Relaxed point defects in Ag2MgSiS4 (I-4)

Each is one defect in a periodic cell, named by the atoms that it adds and removes. Nearby atoms may have rearranged, and its site needn't be the most stable one. Unless it was free, the lattice is the bulk crystal's, which may come from another functional.

S in place of one Mg atom (Ag12Mg5S25Si6, charge +2), loosely relaxed in r2SCAN:
48
Lattice="2.8557 -8.5672 -5.3109 2.8557 8.5672 -5.3109 8.5672 -2.8557 5.3109" pbc="T T T"
Mg 8.563 0.001 -7.963
Ag 5.531 -3.041 -7.945
Ag 5.666 2.78 -7.925
S 4.394 -1.252 -6.567
S 10.134 -1.182 -6.515
S 6.976 1.151 -6.483
S 4.426 4.398 -6.412
S 6.894 -4.308 -6.315
Si 5.653 -5.681 -5.29
Si 5.628 -0.033 -5.32
Ag 8.496 -2.639 -5.177
Si 5.639 5.657 -5.228
S 10.167 -4.397 -4.176
S 6.877 -6.992 -4.12
S 4.39 -4.472 -4.065
S 12.661 -1.32 -4.133
S 4.387 1.199 -4.136
S 10.284 1.262 -4.058
S 6.738 -1.258 -3.967
S 7.147 4.367 -4.022
S 4.49 6.871 -3.953
Ag 8.634 -0.168 -2.839
Ag 8.586 -5.774 -2.712
Mg 11.432 -2.871 -2.718
S 6.057 3.107 -2.656
Mg 5.641 -2.97 -2.62
Ag 2.94 -0.128 -2.59
S 7.345 1.894 -1.589
S 7.314 -4.106 -1.253
S 9.845 -1.692 -1.269
S 1.635 1.682 -1.31
S 9.964 4.16 -1.251
S 9.858 -7.373 -1.233
S 4.15 -1.79 -1.07
Ag 5.823 -5.82 -0.093
Ag 5.701 0.123 -0.05
Si 8.622 3.058 -0.069
Si 8.608 -8.58 -0.003
Ag 11.359 -5.683 0.011
Si 8.553 -2.869 -0.024
Ag 0.193 0.033 0.015
Ag 11.31 -0.109 0.052
S 7.346 -1.491 1.089
S 9.64 1.572 1.053
S 9.741 -4.101 1.254
Mg 8.545 -0.004 2.635
Mg 8.649 -5.749 2.694
Ag 5.836 -2.685 2.696

S in place of one Mg atom (Ag12Mg5S25Si6, charge -2), loosely relaxed in r2SCAN:
48
Lattice="2.8557 -8.5672 -5.3109 2.8557 8.5672 -5.3109 8.5672 -2.8557 5.3109" pbc="T T T"
Ag 5.763 2.784 -7.887
S 4.622 -1.698 -6.837
S 7.026 0.996 -6.655
S 4.638 4.761 -6.747
S 6.822 -4.514 -6.458
S 10.161 -1.285 -6.396
Si 5.676 -0.306 -5.603
Si 5.607 -5.739 -5.168
Si 11.391 -0.043 -5.175
Ag 8.398 2.695 -5.232
Ag 8.606 -3.111 -5.13
Ag 14.16 -2.888 -5.114
S 4.034 0.831 -5.038
Ag 3.636 3.421 -4.945
S 6.932 -1.296 -4.167
S 6.932 4.473 -4.205
S 4.765 7.105 -4.216
S 6.947 -6.973 -4.068
S 4.495 -4.38 -3.983
S 10.178 1.247 -3.983
S 10.423 -4.364 -3.863
S 12.55 -1.289 -3.889
Ag 3.011 5.688 -3.299
Ag 8.589 -5.608 -2.674
S 4.339 2.672 -2.663
Mg 5.912 -8.617 -2.634
Mg 5.829 -2.842 -2.641
Ag 3.016 0.329 -2.631
Ag 8.49 5.595 -2.62
Ag 8.194 0.222 -2.484
Mg 11.564 -2.786 -2.121
S 4.319 -1.456 -1.356
S 9.57 -1.638 -1.325
S 7.132 2.075 -1.222
S 9.783 -7.42 -1.148
S 7.2 -4.15 -1.112
S 9.897 4.056 -1.128
S 1.415 1.643 -1.017
Ag 6.069 0.064 -0.203
Si 3.121 -2.732 -0.127
Ag 11.366 -5.671 -0.036
Si 8.495 -2.849 0.002
Si 8.551 2.865 0.078
S 9.703 1.403 1.113
S 9.769 -4.049 1.236
S 7.315 -1.61 1.305
Mg 8.533 -5.631 2.619
Mg 8.548 -0.023 2.716

S in place of one Mg atom (Ag12Mg5S25Si6, charge -4), loosely relaxed in r2SCAN:
48
Lattice="2.8557 -8.5672 -5.3109 2.8557 8.5672 -5.3109 8.5672 -2.8557 5.3109" pbc="T T T"
Ag 5.5 0.043 -10.188
Mg 8.556 -0.038 -7.874
Ag 6.123 -3.015 -7.842
S 4.456 -1.323 -7.133
S 4.691 4.756 -6.761
S 10.233 -1.181 -6.539
S 6.882 0.864 -6.484
Ag 8.247 -3.205 -5.545
Ag 8.148 2.778 -5.489
Si 5.672 -5.705 -5.282
Ag 3.245 3.726 -5.034
Si 5.715 -0.411 -4.79
S 3.758 1.383 -4.49
S 10.153 -4.352 -4.161
S 10.152 1.433 -4.18
S 4.611 7.039 -4.16
S 4.536 -4.318 -4.113
S 6.863 4.525 -4.143
S 6.833 -6.952 -3.961
S 7.635 -1.429 -3.954
S 12.487 -1.056 -3.889
S 5.598 1.333 -3.478
Mg 5.845 -2.596 -2.873
Ag 8.578 -5.602 -2.614
Mg 11.32 -2.847 -2.641
Ag 2.612 0.096 -2.634
Mg 11.366 2.876 -2.641
Ag 8.553 5.562 -2.629
Ag 3.168 -5.82 -2.505
Ag 8.806 0.185 -2.355
S 4.164 3.578 -1.393
S 4.267 -1.404 -1.326
S 9.869 -7.325 -1.2
S 7.132 -4.014 -1.198
S 7.361 1.816 -1.187
S 9.869 -1.704 -1.05
S 9.93 4.076 -1.066
S 1.388 1.61 -0.991
Ag 11.56 -5.453 -0.301
Si 3.076 -2.671 -0.084
Si 8.529 -8.471 0.016
Si 8.483 -2.878 0
Ag 5.776 0.261 -0.007
Si 8.576 2.863 0.112
S 9.672 -4.207 1.177
S 7.329 -1.582 1.264
S 9.726 1.578 1.354
Mg 8.567 -0.054 2.71

S in place of one Mg atom (Ag12Mg5S25Si6, charge +1, atomic moments summing to 0.7 μB), loosely relaxed in r2SCAN:
48
Lattice="2.8557 -8.5672 -5.3109 2.8557 8.5672 -5.3109 8.5672 -2.8557 5.3109" pbc="T T T"
Ag 5.618 -2.93 -8.003
Mg 8.594 -0.069 -7.975
Ag 5.643 2.835 -7.894
S 4.398 -1.245 -6.556
S 6.975 1.102 -6.621
S 10.151 -1.224 -6.506
S 4.351 4.487 -6.522
S 6.856 -4.487 -6.407
Si 5.624 -5.807 -5.253
Ag 8.556 -2.881 -5.3
Si 5.693 -0.039 -5.342
Si 11.438 -0.024 -5.29
Ag 3.003 2.633 -5.3
Ag 2.934 8.491 -5.236
S 7.118 4.401 -4.344
S 6.926 -7.026 -4.081
S 4.458 -4.502 -4.051
S 6.897 -1.338 -4.123
S 12.642 -1.306 -4.097
S 4.707 1.293 -4.063
S 10.247 1.258 -4.055
S 10.243 -4.409 -4.032
S 4.565 6.861 -4.036
Ag 2.916 0.156 -2.832
Mg 5.682 -2.886 -2.677
Ag 8.433 0.047 -2.714
Ag 8.553 -5.716 -2.625
Mg 11.423 -2.798 -2.618
S 6.162 3.464 -2.12
S 4.009 -1.68 -1.36
S 9.793 -1.575 -1.265
S 7.219 1.918 -1.326
S 9.838 -7.38 -1.211
S 7.282 -4.027 -1.242
S 1.547 1.597 -1.228
S 9.87 4.148 -1.246
Ag 5.784 -5.901 -0.146
Si 2.849 -2.915 -0.061
Ag 11.403 -5.72 0.009
Si 8.558 -2.82 -0.037
Si 8.645 3.002 0.04
Ag 5.452 -0.291 0.17
S 9.733 1.521 1.082
S 9.758 -4.075 1.201
S 7.385 -1.507 1.182
Mg 8.576 -5.672 2.636
Ag 5.677 -2.796 2.564
Mg 8.574 0.031 2.668

S in place of one Mg atom (Ag12Mg5S25Si6, charge -1, atomic moments summing to 0.7 μB), relaxed in r2SCAN:
48
Lattice="2.8557 -8.5672 -5.3109 2.8557 8.5672 -5.3109 8.5672 -2.8557 5.3109" pbc="T T T"
Ag 5.648 0.016 -10.493
Ag 5.7 2.832 -7.922
S 4.596 -1.581 -6.834
S 4.565 4.725 -6.666
S 6.993 1.088 -6.624
S 10.15 -1.243 -6.47
S 6.879 -4.502 -6.401
Si 5.664 -0.213 -5.574
Ag 8.444 2.775 -5.253
Si 5.549 -5.738 -5.155
Si 11.387 -0.019 -5.234
Ag 8.694 -2.927 -5.101
S 3.986 0.887 -4.976
Ag 4.054 3.373 -4.633
S 6.88 -1.285 -4.168
S 6.909 4.504 -4.214
S 4.656 7.077 -4.163
S 6.897 -6.969 -4.095
S 4.433 -4.35 -4.029
S 12.552 -1.279 -3.968
S 10.164 1.25 -4.034
S 10.375 -4.428 -3.919
Ag 3.034 5.538 -3.076
Ag 8.552 -5.652 -2.677
Ag 2.894 0.231 -2.716
Mg 11.353 2.896 -2.68
Mg 5.823 -8.58 -2.643
Mg 5.748 -2.816 -2.639
Ag 8.309 0.126 -2.551
Ag 8.482 5.575 -2.61
S 4.592 2.607 -2.38
Mg 11.486 -2.813 -2.326
S 9.618 -1.66 -1.296
S 4.246 -1.425 -1.334
S 9.785 -7.403 -1.196
S 7.183 -4.126 -1.178
S 7.246 1.925 -1.209
S 1.445 1.683 -1.121
S 9.899 4.069 -1.127
Ag 6.063 -0.007 -0.179
Ag 11.346 -5.637 -0.093
Si 3.052 -2.701 -0.11
Si 8.49 -2.876 -0.022
Si 8.617 2.832 0.074
S 9.793 1.382 1.109
S 9.726 -4.119 1.209
S 7.314 -1.658 1.298
Mg 8.513 -0.007 2.647

S in place of one Si atom (Ag12Mg6S25Si5, charge +2), loosely relaxed in r2SCAN:
48
Lattice="2.8557 -8.5672 -5.3109 2.8557 8.5672 -5.3109 8.5672 -2.8557 5.3109" pbc="T T T"
Mg 8.594 -0.07 -7.989
Ag 5.642 -2.817 -7.95
S 4.453 4.501 -6.569
S 6.976 -4.514 -6.54
S 10.146 -1.216 -6.515
S 4.453 -1.223 -6.449
S 6.988 1.224 -6.435
Ag 8.676 -2.977 -5.406
Si 5.714 -5.725 -5.303
S 5.714 0.014 -5.312
Si 11.42 -0.003 -5.295
Si 5.688 5.716 -5.317
S 6.929 -1.255 -4.187
S 4.478 1.261 -4.177
S 6.878 -6.993 -4.054
S 4.512 -4.431 -4.091
S 12.638 -1.268 -4.069
S 10.207 1.27 -4.079
S 6.891 4.428 -4.108
S 4.478 6.976 -4.086
S 10.257 -4.469 -4.047
Ag 2.935 -5.757 -2.652
Ag 8.575 -5.759 -2.662
Mg 11.406 -2.82 -2.687
Ag 8.516 -0.065 -2.668
Ag 2.892 0.065 -2.671
Ag 8.561 5.68 -2.661
Mg 5.654 -2.859 -2.618
Mg 5.754 2.884 -2.618
S 7.326 -4.016 -1.296
S 9.838 -7.4 -1.225
S 4.115 -1.628 -1.21
S 9.851 -1.639 -1.237
S 1.595 1.647 -1.235
S 7.298 1.639 -1.213
S 9.856 4.045 -1.217
Ag 11.344 0.098 -0.099
Si 8.561 -2.837 -0.007
Ag 5.704 0.023 0.035
Si 8.59 2.85 0.003
Ag 11.33 -5.789 0.078
Ag 5.831 -5.587 0.075
S 9.775 -4.103 1.214
S 7.355 -1.587 1.214
S 9.767 1.577 1.264
Mg 8.572 -5.7 2.644
Mg 8.552 -0.032 2.657
Ag 8.558 -2.838 5.287

Ag in place of one S atom (Ag13Mg6S23Si6, charge +1), relaxed in r2SCAN:
48
Lattice="2.8557 -8.5672 -5.3109 2.8557 8.5672 -5.3109 8.5672 -2.8557 5.3109" pbc="T T T"
Mg 8.516 0.003 -7.957
Ag 5.682 -2.859 -7.941
S 10.118 -1.214 -6.599
S 6.979 -4.564 -6.545
S 4.399 -1.238 -6.506
Ag 6.847 1.791 -6.505
S 4.391 4.479 -6.494
Ag 8.572 -2.904 -5.365
Si 11.387 -0.029 -5.362
Si 5.737 -5.762 -5.311
Si 5.707 -0.017 -5.343
Si 5.719 5.69 -5.319
Ag 2.867 8.493 -5.296
Ag 2.873 -2.94 -5.194
Ag 2.856 2.814 -5.191
S 6.949 -1.285 -4.159
S 6.902 -7.046 -4.075
S 10.233 -4.437 -4.115
S 12.568 -1.317 -4.121
S 10.189 1.239 -4.11
S 6.881 4.323 -4.139
S 4.534 6.93 -4.05
S 4.633 -4.447 -4.016
S 4.513 1.212 -4.046
Ag 2.559 -5.282 -3.085
Ag 8.624 -5.788 -2.724
Mg 11.401 2.823 -2.66
Ag 8.546 5.612 -2.699
Mg 11.406 -2.893 -2.638
Mg 5.773 -2.777 -2.641
Ag 8.552 -0.07 -2.648
Ag 2.798 -0.008 -2.618
Mg 5.703 2.785 -2.62
S 7.404 -4.011 -1.326
S 9.848 -7.39 -1.21
S 4.135 -1.678 -1.21
S 9.899 -1.64 -1.194
S 1.537 1.644 -1.173
S 7.314 1.626 -1.224
S 9.856 4.025 -1.218
Si 8.618 -2.848 -0.004
Ag 5.75 -0.018 0.014
Si 8.576 2.83 0.007
Ag 6.04 -5.404 0.241
S 9.761 -4.171 1.228
S 7.378 -1.628 1.23
S 9.752 1.562 1.253
Mg 8.554 -0.029 2.656

Ag in place of one S atom (Ag13Mg6S23Si6, charge +3), loosely relaxed in r2SCAN:
48
Lattice="2.8557 -8.5672 -5.3109 2.8557 8.5672 -5.3109 8.5672 -2.8557 5.3109" pbc="T T T"
Ag 5.727 -2.815 -7.803
S 10.067 -1.075 -6.735
S 4.326 4.393 -6.698
S 7.045 -4.534 -6.589
S 4.344 -1.21 -6.415
Ag 9.094 -3.307 -5.912
Si 5.474 5.583 -5.381
Ag 2.904 -8.476 -5.344
Si 5.792 -5.693 -5.324
Ag 8.199 -0.775 -5.189
Si 4.847 -0.257 -4.661
S 10.15 1.344 -4.302
S 4.663 -4.307 -4.159
S 12.523 -1.28 -4.156
S 4.165 1.619 -4.207
S 6.697 4.302 -4.142
S 4.383 6.899 -4.123
S 6.912 -6.896 -3.974
S 10.283 -4.381 -4.037
S 6.487 -0.881 -3.548
Ag 2.643 -5.257 -3.281
Ag 8.732 -5.765 -2.666
Mg 11.311 2.864 -2.698
Ag 8.437 5.469 -2.73
Mg 11.406 -2.789 -2.597
Ag 3.063 -0.016 -2.647
Mg 5.685 2.695 -2.617
Ag 8.984 0.184 -2.484
Mg 5.676 -2.937 -2.439
S 7.424 -4.069 -1.266
S 7.456 1.75 -1.252
S 9.938 -7.405 -1.248
S 9.827 -1.671 -1.167
S 1.687 1.627 -1.211
S 9.902 4.139 -1.181
S 4.051 -1.698 -1.021
Ag 11.071 0.287 -0.181
Si 8.577 -8.546 -0.117
Ag 11.238 -5.702 0.15
Si 8.526 -2.825 0.052
Si 8.65 2.95 0.065
Ag 5.868 -5.242 0.244
Ag 6.094 0.485 0.394
S 7.261 -1.579 1.271
S 9.705 -4.039 1.355
S 9.753 1.691 1.368
Mg 3.684 -0.671 1.487
Mg 8.65 -0.077 2.659

Ag in place of one S atom (Ag13Mg6S23Si6, charge -1), loosely relaxed in r2SCAN:
48
Lattice="2.8557 -8.5672 -5.3109 2.8557 8.5672 -5.3109 8.5672 -2.8557 5.3109" pbc="T T T"
Ag 5.8 -0.168 -10.421
Ag 5.645 -2.593 -7.967
S 6.933 -4.443 -6.647
S 10.164 -1.28 -6.543
S 4.146 -1.319 -6.4
Ag 6.926 1.5 -6.408
S 4.382 4.558 -6.424
Si 5.755 -5.696 -5.396
Ag 8.393 -2.73 -5.3
Si 11.421 -0.113 -5.286
Si 5.404 0.073 -5.285
Si 5.754 5.687 -5.191
Ag 2.956 2.885 -5.088
S 7.062 -7.044 -4.417
S 10.18 -4.375 -4.164
S 6.943 4.27 -4.18
S 4.627 -4.437 -4.092
S 6.71 -1.245 -4.071
S 10.26 1.178 -4.055
S 12.661 -1.347 -4.042
S 4.717 7.046 -3.897
S 4.27 1.173 -3.774
Ag 2.69 -5.364 -2.86
Ag 8.577 -5.817 -2.807
Ag 8.506 -0.159 -2.72
Mg 5.66 2.839 -2.676
Ag 8.507 5.59 -2.716
Mg 5.946 -8.221 -2.568
Mg 5.711 -2.871 -2.603
Mg 11.366 -2.88 -2.612
Mg 11.378 2.816 -2.637
Ag 2.595 -0.117 -2.396
S 7.507 -3.899 -1.358
S 7.363 1.706 -1.31
S 9.784 -7.448 -1.241
S 4.12 -1.718 -1.181
S 9.889 4.086 -1.193
S 9.948 -1.533 -1.127
S 1.454 1.706 -1.13
Ag 6.423 -6.063 -0.837
Ag 5.917 -0.119 -0.204
Si 8.662 -2.793 0.02
Si 8.562 2.896 -0.014
Ag 11.299 -5.922 0.093
S 9.724 -4.178 1.252
S 7.395 -1.604 1.259
S 9.74 1.657 1.264
Mg 8.57 0.025 2.64

Ag in place of one S atom (Ag13Mg6S23Si6, charge +2, atomic moments summing to 0.6 μB), loosely relaxed in r2SCAN:
48
Lattice="2.8557 -8.5672 -5.3109 2.8557 8.5672 -5.3109 8.5672 -2.8557 5.3109" pbc="T T T"
Ag 5.7 -2.941 -7.806
S 10.138 -1.032 -6.739
S 7.067 -4.605 -6.611
S 4.53 -1.076 -6.643
S 4.325 4.415 -6.649
Ag 9.119 -3.335 -5.985
Si 5.792 -5.7 -5.318
Ag 8.207 -0.811 -5.283
Si 5.491 5.584 -5.327
Ag 2.914 -8.505 -5.246
Ag 2.917 -2.613 -5.147
Si 4.639 -0.531 -4.591
S 10.171 1.373 -4.276
S 4.153 1.501 -4.266
S 10.272 -4.384 -4.061
S 4.702 -4.301 -4.141
S 12.542 -1.223 -4.14
S 6.677 4.292 -4.064
S 6.918 -6.893 -3.96
S 4.398 6.882 -4.05
S 6.525 -0.884 -3.64
Ag 2.647 -5.163 -3.255
Mg 5.615 2.558 -2.699
Mg 11.322 2.87 -2.674
Ag 8.475 5.474 -2.736
Ag 8.716 -5.725 -2.628
Mg 11.415 -2.785 -2.625
Ag 2.961 -0.05 -2.556
Mg 5.686 -2.826 -2.472
Ag 8.912 0.157 -2.546
S 7.336 -4.062 -1.252
S 7.444 1.763 -1.289
S 9.997 -7.288 -1.169
S 9.763 -1.704 -1.233
S 1.63 1.649 -1.162
S 9.912 4.145 -1.16
S 4.069 -1.691 -0.934
Ag 11.09 0.163 -0.179
Si 8.616 -8.477 -0.103
Si 8.48 -2.822 0.035
Si 8.636 2.937 0.047
Ag 5.831 -5.255 0.298
Ag 6.094 0.518 0.377
S 9.641 -4.034 1.33
S 7.252 -1.538 1.27
S 9.744 1.637 1.298
Mg 3.705 -0.671 1.499
Mg 8.624 -0.03 2.692

Ag in place of one Mg atom (Ag13Mg5S24Si6, charge -1), relaxed in r2SCAN:
48
Lattice="2.8557 -8.5672 -5.3109 2.8557 8.5672 -5.3109 8.5672 -2.8557 5.3109" pbc="T T T"
Mg 8.556 -0.019 -7.961
Ag 5.787 -2.892 -7.95
Ag 5.686 2.825 -7.935
S 4.441 -1.235 -6.58
S 4.445 4.556 -6.559
S 10.145 -1.203 -6.534
S 6.982 1.161 -6.539
S 6.985 -4.496 -6.445
Si 5.7 -5.672 -5.284
Ag 2.865 -2.849 -5.321
Ag 8.56 -2.849 -5.274
Si 5.666 -0.011 -5.319
Ag 8.527 2.86 -5.336
S 4.45 1.248 -4.172
S 6.866 -6.982 -4.051
S 10.251 -4.448 -4.087
S 6.885 -1.258 -4.075
S 12.605 -1.286 -4.089
S 10.233 1.29 -4.117
S 6.932 4.469 -4.142
S 4.527 6.999 -4.107
S 4.473 -4.43 -4.042
Ag 8.58 -5.723 -2.673
Mg 11.431 -2.88 -2.658
Mg 5.701 -2.838 -2.659
Ag 2.839 0.002 -2.693
Ag 8.607 -0.002 -2.66
Ag 5.714 2.806 -2.655
Mg 11.406 2.858 -2.653
S 9.859 -7.392 -1.233
S 7.288 -4.049 -1.246
S 9.861 -1.687 -1.232
S 4.145 -1.612 -1.245
S 7.353 1.599 -1.171
S 1.583 1.675 -1.212
S 9.846 4.047 -1.218
Si 8.569 -8.572 -0.008
Si 8.564 -2.86 -0.015
Si 2.894 -2.836 -0.014
Ag 5.693 0.049 0.01
Ag 11.432 0.034 -0.024
Si 8.586 2.818 0.008
S 9.739 -4.153 1.209
S 7.392 -1.575 1.214
S 9.805 1.583 1.259
Ag 5.702 -2.861 2.624
Mg 8.596 -0.007 2.644
Ag 8.577 -2.855 5.287

Mg in place of one S atom (Ag12Mg7S23Si6, charge +2), loosely relaxed in r2SCAN:
48
Lattice="2.8557 -8.5672 -5.3109 2.8557 8.5672 -5.3109 8.5672 -2.8557 5.3109" pbc="T T T"
Ag 5.611 -2.796 -7.84
S 10.03 -1.14 -6.684
S 4.279 4.371 -6.601
S 6.947 -4.527 -6.532
S 4.353 -1.154 -6.476
Mg 8.223 0.257 -5.694
Si 5.683 0.144 -5.383
Si 5.522 5.553 -5.364
Si 5.704 -5.706 -5.292
Ag 2.979 -8.578 -5.242
Ag 8.458 -2.957 -5.244
Ag 2.838 -2.79 -5.137
Ag 2.849 2.835 -5.074
S 12.511 -1.311 -4.158
S 10.055 1.202 -4.233
S 10.229 -4.36 -4.114
S 6.877 -1.288 -4.086
S 6.738 4.274 -4.126
S 4.603 -4.378 -4.03
S 4.436 1.193 -3.977
S 4.489 6.85 -4.036
S 6.821 -6.943 -3.929
Ag 2.621 -5.375 -3.112
Ag 8.505 5.464 -2.797
Ag 8.684 -5.735 -2.711
Mg 11.275 2.818 -2.664
Mg 11.368 -2.83 -2.591
Mg 5.599 2.766 -2.596
Mg 5.709 -2.789 -2.544
Ag 8.478 -0.16 -2.527
Ag 2.839 -0.133 -2.547
S 7.385 -4.006 -1.284
S 7.431 1.792 -1.335
S 9.878 -7.341 -1.197
S 1.578 1.651 -1.176
S 9.909 4.161 -1.177
S 9.871 -1.606 -1.085
S 4.088 -1.708 -0.996
Si 8.568 -8.591 -0.121
Si 8.621 2.949 0.014
Si 8.54 -2.803 0.05
Ag 5.9 -5.293 0.232
Ag 6.077 0.61 0.379
S 9.644 -4.117 1.318
S 7.251 -1.525 1.255
S 9.739 1.639 1.262
Mg 3.847 -0.773 1.444
Mg 8.6 0.001 2.681

Mg in place of one S atom (Ag12Mg7S23Si6, charge +4), loosely relaxed in r2SCAN:
48
Lattice="2.8557 -8.5672 -5.3109 2.8557 8.5672 -5.3109 8.5672 -2.8557 5.3109" pbc="T T T"
Ag 5.68 -2.785 -7.913
S 10.042 -1.054 -6.74
S 4.297 4.388 -6.695
S 7 -4.385 -6.523
S 4.258 -1.233 -6.469
Ag 9.026 -3.137 -5.795
Si 5.514 5.578 -5.443
Si 5.81 -5.687 -5.322
Mg 8.329 -0.126 -5.329
Ag 2.729 -2.845 -5.058
Si 4.837 -0.343 -4.707
S 12.555 -1.368 -4.185
S 4.34 1.592 -4.242
S 6.756 4.282 -4.238
S 4.636 -4.403 -4.087
S 10.057 1.108 -4.124
S 4.488 6.89 -4.128
S 6.961 -6.918 -4.016
S 10.224 -4.359 -4.025
S 6.639 -1.189 -3.973
Ag 2.584 -5.314 -3.249
Ag 8.465 5.413 -2.8
Ag 3.159 0.001 -2.726
Ag 8.715 -5.782 -2.639
Mg 11.33 -2.76 -2.592
Mg 5.622 2.905 -2.592
Mg 11.258 2.876 -2.639
Mg 5.729 -3.021 -2.437
Ag 8.21 -0.188 -2.251
S 1.761 1.635 -1.278
S 7.411 1.92 -1.322
S 9.914 -7.373 -1.161
S 7.445 -4.097 -1.182
S 4.098 -1.711 -1.114
S 9.808 -1.613 -1.105
S 9.905 4.216 -1.146
Si 8.606 -8.595 -0.071
Ag 0.185 0.075 -0.057
Ag 11.119 0.274 -0.072
Si 8.545 -2.819 0.111
Si 8.627 3.017 0.064
Ag 6.193 0.524 0.335
Ag 5.987 -5.403 0.358
S 7.246 -1.548 1.296
S 9.69 1.703 1.342
S 9.699 -4.044 1.421
Mg 3.838 -0.724 1.353
Mg 8.626 -0.045 2.711

Mg in place of one S atom (Ag12Mg7S23Si6, charge -2), loosely relaxed in r2SCAN:
48
Lattice="2.8557 -8.5672 -5.3109 2.8557 8.5672 -5.3109 8.5672 -2.8557 5.3109" pbc="T T T"
Ag 5.936 0.35 -10.006
Ag 5.397 -1.631 -8.152
Ag 6.148 0.983 -7.33
S 4.638 4.267 -6.803
S 6.91 -4.286 -6.738
S 9.925 -1.005 -6.629
S 3.961 -1.432 -5.925
Ag 8.872 -3.101 -5.69
Mg 8.142 0.713 -5.508
Si 5.87 -5.6 -5.432
Si 11.262 0.072 -5.281
Si 5.216 0.198 -5.237
Ag 2.989 3.1 -5.196
S 7.16 -6.989 -4.45
S 7.22 4.016 -4.371
S 4.84 6.549 -4.181
S 6.879 -0.914 -4.142
S 10.048 1.436 -4.116
S 4.784 -4.46 -4.001
S 10.233 -4.355 -3.958
S 12.376 -1.146 -4.037
S 4.232 1.369 -3.704
Mg 5.573 -8.449 -3.235
Mg 5.96 -2.703 -2.813
Mg 5.742 2.999 -2.692
Ag 8.415 -5.703 -2.638
Ag 8.356 5.502 -2.641
Mg 11.616 -2.878 -2.455
Ag 2.617 -0.121 -2.389
Ag 8.628 0.005 -2.409
Mg 11.378 2.789 -2.435
Ag 5.402 -5.896 -1.933
S 4.224 -1.816 -1.387
S 9.73 -7.363 -1.217
S 7.331 -3.921 -1.224
S 7.342 1.827 -1.165
S 1.515 1.79 -1.126
S 9.913 4.198 -1.054
S 9.935 -1.619 -1.035
Si 3.094 -3.213 -0.171
Ag 5.874 -0.196 -0.237
Si 8.565 -2.815 0.105
Si 8.615 2.978 0.118
Ag 11.181 -6.145 0.436
S 7.334 -1.556 1.344
S 9.594 -4.17 1.383
S 9.835 1.77 1.382
Mg 8.568 0.104 2.677

Mg in place of one S atom (Ag12Mg7S23Si6, charge +3, atomic moments summing to 0.6 μB), loosely relaxed in r2SCAN:
48
Lattice="2.8557 -8.5672 -5.3109 2.8557 8.5672 -5.3109 8.5672 -2.8557 5.3109" pbc="T T T"
Ag 5.665 -2.901 -7.94
S 4.389 -1.155 -6.67
S 10.042 -0.998 -6.712
S 4.285 4.425 -6.632
S 7.013 -4.442 -6.531
Ag 8.99 -3.101 -5.769
Mg 8.298 -0.001 -5.355
Si 5.528 5.599 -5.389
Si 5.794 -5.687 -5.314
Ag 2.915 -2.708 -5.091
Si 4.721 -0.637 -4.648
S 4.548 1.45 -4.335
S 12.545 -1.314 -4.177
S 6.733 4.299 -4.154
S 4.638 -4.411 -4.054
S 10.234 -4.38 -4.058
S 6.737 -1.342 -4.148
S 10.064 1.164 -4.118
S 4.493 6.897 -4.064
S 6.951 -6.915 -4.003
Ag 2.554 -5.244 -3.205
Ag 8.462 5.449 -2.762
Ag 3.078 0.01 -2.691
Ag 8.698 -5.742 -2.633
Mg 11.316 -2.753 -2.605
Mg 5.57 2.795 -2.62
Mg 11.276 2.894 -2.629
Mg 5.715 -2.912 -2.474
Ag 8.047 -0.28 -2.314
S 7.428 1.896 -1.369
S 7.381 -4.063 -1.196
S 1.709 1.663 -1.25
S 9.938 -7.292 -1.122
S 9.759 -1.592 -1.137
S 9.912 4.22 -1.136
S 4.108 -1.685 -1.032
Si 8.611 -8.528 -0.063
Ag 0.191 0.064 0.006
Ag 11.265 0.069 0.05
Si 8.635 2.981 0.037
Si 8.514 -2.803 0.09
Ag 6.191 0.559 0.326
Ag 5.955 -5.343 0.389
S 7.231 -1.526 1.304
S 9.705 1.621 1.254
S 9.665 -4.04 1.376
Mg 3.853 -0.723 1.386
Mg 8.602 -0.003 2.725

Mg in place of one S atom (Ag12Mg7S23Si6, charge -1, atomic moments summing to 0.5 μB), loosely relaxed in r2SCAN:
48
Lattice="2.8557 -8.5672 -5.3109 2.8557 8.5672 -5.3109 8.5672 -2.8557 5.3109" pbc="T T T"
Ag 5.935 0.089 -10.049
Ag 5.535 -2.007 -7.997
Ag 6.27 1.048 -7.372
S 6.851 -4.265 -6.763
S 4.571 4.388 -6.731
S 10.015 -1.056 -6.547
S 3.972 -1.362 -6.138
Ag 8.797 -3.114 -5.681
Mg 8.249 0.66 -5.487
Si 5.826 -5.57 -5.415
Si 5.251 0.222 -5.335
Si 11.396 -0.031 -5.199
Ag 2.97 3.08 -5.201
Ag 2.698 -3.199 -4.949
S 7.223 -6.903 -4.502
S 6.844 -0.984 -4.253
S 7.099 4.159 -4.331
S 4.799 6.786 -4.122
S 4.738 -4.455 -3.957
S 10.169 -4.404 -3.993
S 12.561 -1.269 -3.958
S 10.145 1.249 -4
S 4.233 1.336 -3.786
Mg 5.815 -8.345 -3.138
Mg 5.898 -2.669 -2.783
Mg 5.667 2.997 -2.719
Ag 8.412 -5.766 -2.556
Ag 8.364 5.54 -2.631
Mg 11.389 -2.86 -2.508
Mg 11.348 2.839 -2.476
Ag 2.59 -0.061 -2.43
Ag 8.439 -0.094 -2.436
Ag 5.501 -5.846 -1.84
S 4.188 -1.714 -1.35
S 7.328 1.852 -1.252
S 9.773 -7.4 -1.155
S 7.311 -3.904 -1.243
S 1.507 1.793 -1.101
S 9.896 4.209 -1.055
S 9.866 -1.577 -1.032
Ag 5.954 -0.16 -0.281
Si 3.015 -3.07 -0.146
Si 8.538 -2.812 0.108
Si 8.585 2.966 0.079
S 9.615 -4.169 1.339
S 9.785 1.727 1.326
S 7.31 -1.563 1.353
Mg 8.569 0.077 2.68
